Relaxed structures: BaTiV2O8

One point defect at a time was put into BaTiV2O8: V-on-Ti antisite; Ba vacancy. The perfect cell has 48 atoms. Its lattice was held, and the atoms relaxed.

BaTiV2O8 (C2/m), relaxed in r2SCAN+D3(BJ):
{"group": "C2/m", "cell": {"a": 8.6, "b": 5.57, "c": 7.554, "beta": 94.17}, "sites": [["Ba", "2a", 0, 0, 0], ["O", "4i", 0.1859, 0.5, 0.0878], ["O", "4i", 0.2215, 0, 0.5517], ["O", "8j", 0.0166, 0.2419, 0.3144], ["Ti", "2c", 0, 0, 0.5], ["V", "4i", 0.127, 0.5, 0.2916]]}

A neutral V-on-Ti antisite in BaTiV2O8 (C2/m), 48-atom cell, spin-polarized, relaxed in r2SCAN:
{"group": "C2/m", "cell": {"a": 15.154, "b": 11.153, "c": 11.226, "beta": 128.92}, "sites": [["Ba", "4h", 0, 0.2497, 0.5], ["Ba", "4i", 0.2491, 0.5, 0.9958], ["O", "4i", 0.0503, 0.5, 0.6859], ["O", "4i", 0.052, 0, 0.6922], ["O", "4i", 0.0781, 0.5, 0.2163], ["O", "4i", 0.0806, 0, 0.2156], ["O", "8j", 0.0996, 0.1198, 0.0216], ["O", "8j", 0.104, 0.3789, 0.0234], ["O", "8j", 0.1456, 0.1293, 0.4745], ["O", "8j", 0.1466, 0.371, 0.4773], ["O", "8j", 0.1711, 0.2508, 0.2831], ["O", "8j", 0.201, 0.2554, 0.8149], ["Ti", "2b", 0, 0.5, 0], ["Ti", "4f", 0.25, 0.25, 0.5], ["V", "2a", 0, 0, 0], ["V", "4i", 0.079, 0, 0.3651], ["V", "4i", 0.0798, 0.5, 0.3689], ["V", "8j", 0.1691, 0.2488, 0.1306]]}

A neutral V-on-Ti antisite in BaTiV2O8 (C2/m), 48-atom cell, spin-polarized, relaxed in PBEsol:
{"group": "C2/m", "cell": {"a": 14.975, "b": 11.129, "c": 11.248, "beta": 128.81}, "sites": [["Ba", "4h", 0, 0.2504, 0.5], ["Ba", "4i", 0.248, 0.5, 0.9937], ["O", "4i", 0.0543, 0.5, 0.6877], ["O", "4i", 0.057, 0, 0.6955], ["O", "4i", 0.0752, 0.5, 0.2142], ["O", "4i", 0.0756, 0, 0.2111], ["O", "8j", 0.1018, 0.1189, 0.0255], ["O", "8j", 0.1062, 0.3792, 0.026], ["O", "8j", 0.1427, 0.1298, 0.4703], ["O", "8j", 0.1447, 0.3708, 0.475], ["O", "8j", 0.1745, 0.2513, 0.2855], ["O", "8j", 0.1967, 0.2562, 0.8128], ["Ti", "2b", 0, 0.5, 0], ["Ti", "4f", 0.25, 0.25, 0.5], ["V", "2a", 0, 0, 0], ["V", "4i", 0.0755, 0, 0.3619], ["V", "4i", 0.0774, 0.5, 0.367], ["V", "8j", 0.1719, 0.2488, 0.1328]]}

A neutral V-on-Ti antisite in BaTiV2O8 (C2/m), 48-atom cell, spin-polarized, relaxed in r2SCAN+D3(BJ):
{"group": "C2/m", "cell": {"a": 15.107, "b": 11.14, "c": 11.026, "beta": 128.93}, "sites": [["Ba", "4h", 0, 0.2495, 0.5], ["Ba", "4i", 0.2492, 0.5, 0.9958], ["O", "4i", 0.0485, 0.5, 0.6846], ["O", "4i", 0.0501, 0, 0.6903], ["O", "4i", 0.0844, 0.5, 0.2214], ["O", "4i", 0.0863, 0, 0.2203], ["O", "8j", 0.0972, 0.1198, 0.0153], ["O", "8j", 0.1015, 0.3789, 0.0168], ["O", "8j", 0.1482, 0.1292, 0.4812], ["O", "8j", 0.1492, 0.371, 0.484], ["O", "8j", 0.1648, 0.2508, 0.2781], ["O", "8j", 0.2026, 0.2552, 0.816], ["Ti", "2b", 0, 0.5, 0], ["Ti", "4f", 0.25, 0.25, 0.5], ["V", "2a", 0, 0, 0], ["V", "4i", 0.0818, 0, 0.3697], ["V", "4i", 0.0826, 0.5, 0.3737], ["V", "8j", 0.1663, 0.2489, 0.126]]}

A neutral Ba vacancy in BaTiV2O8 (C2/m), 48-atom cell, spin-polarized, relaxed in r2SCAN:
{"group": "C2/m", "cell": {"a": 15.154, "b": 11.153, "c": 11.226, "beta": 128.92}, "sites": [["Ba", "2b", 0, 0.5, 0], ["Ba", "4f", 0.25, 0.25, 0.5], ["O", "4i", 0.1617, 0, 0.7803], ["O", "4i", 0.189, 0.5, 0.7893], ["O", "4i", 0.2002, 0.5, 0.3009], ["O", "4i", 0.2094, 0, 0.3519], ["O", "8j", 0.0517, 0.2801, 0.1952], ["O", "8j", 0.0818, 0.2538, 0.717], ["O", "8j", 0.1012, 0.3706, 0.5184], ["O", "8j", 0.103, 0.1294, 0.5238], ["O", "8j", 0.1383, 0.1269, 0.9702], ["O", "8j", 0.1559, 0.3819, 0.9794], ["Ti", "4h", 0, 0.2495, 0.5], ["Ti", "4i", 0.2321, 0, 0.9979], ["V", "4i", 0.1678, 0, 0.635], ["V", "4i", 0.1721, 0.5, 0.6223], ["V", "8j", 0.0788, 0.2592, 0.8655]]}

A neutral Ba vacancy in BaTiV2O8 (C2/m), 48-atom cell, spin-polarized, relaxed in r2SCAN+D3(BJ):
{"group": "C2/m", "cell": {"a": 15.107, "b": 11.14, "c": 11.026, "beta": 128.93}, "sites": [["Ba", "2b", 0, 0.5, 0], ["Ba", "4f", 0.25, 0.25, 0.5], ["O", "4i", 0.1571, 0, 0.776], ["O", "4i", 0.1798, 0.5, 0.784], ["O", "4i", 0.2021, 0.5, 0.3041], ["O", "4i", 0.2099, 0, 0.3484], ["O", "8j", 0.0498, 0.28, 0.1926], ["O", "8j", 0.087, 0.2527, 0.7221], ["O", "8j", 0.0987, 0.3705, 0.5124], ["O", "8j", 0.1006, 0.1293, 0.5173], ["O", "8j", 0.14, 0.1255, 0.9782], ["O", "8j", 0.1589, 0.3805, 0.9867], ["Ti", "4h", 0, 0.2497, 0.5], ["Ti", "4i", 0.2328, 0, 0.9977], ["V", "4i", 0.1654, 0, 0.6297], ["V", "4i", 0.1689, 0.5, 0.6188], ["V", "8j", 0.0815, 0.2581, 0.871]]}
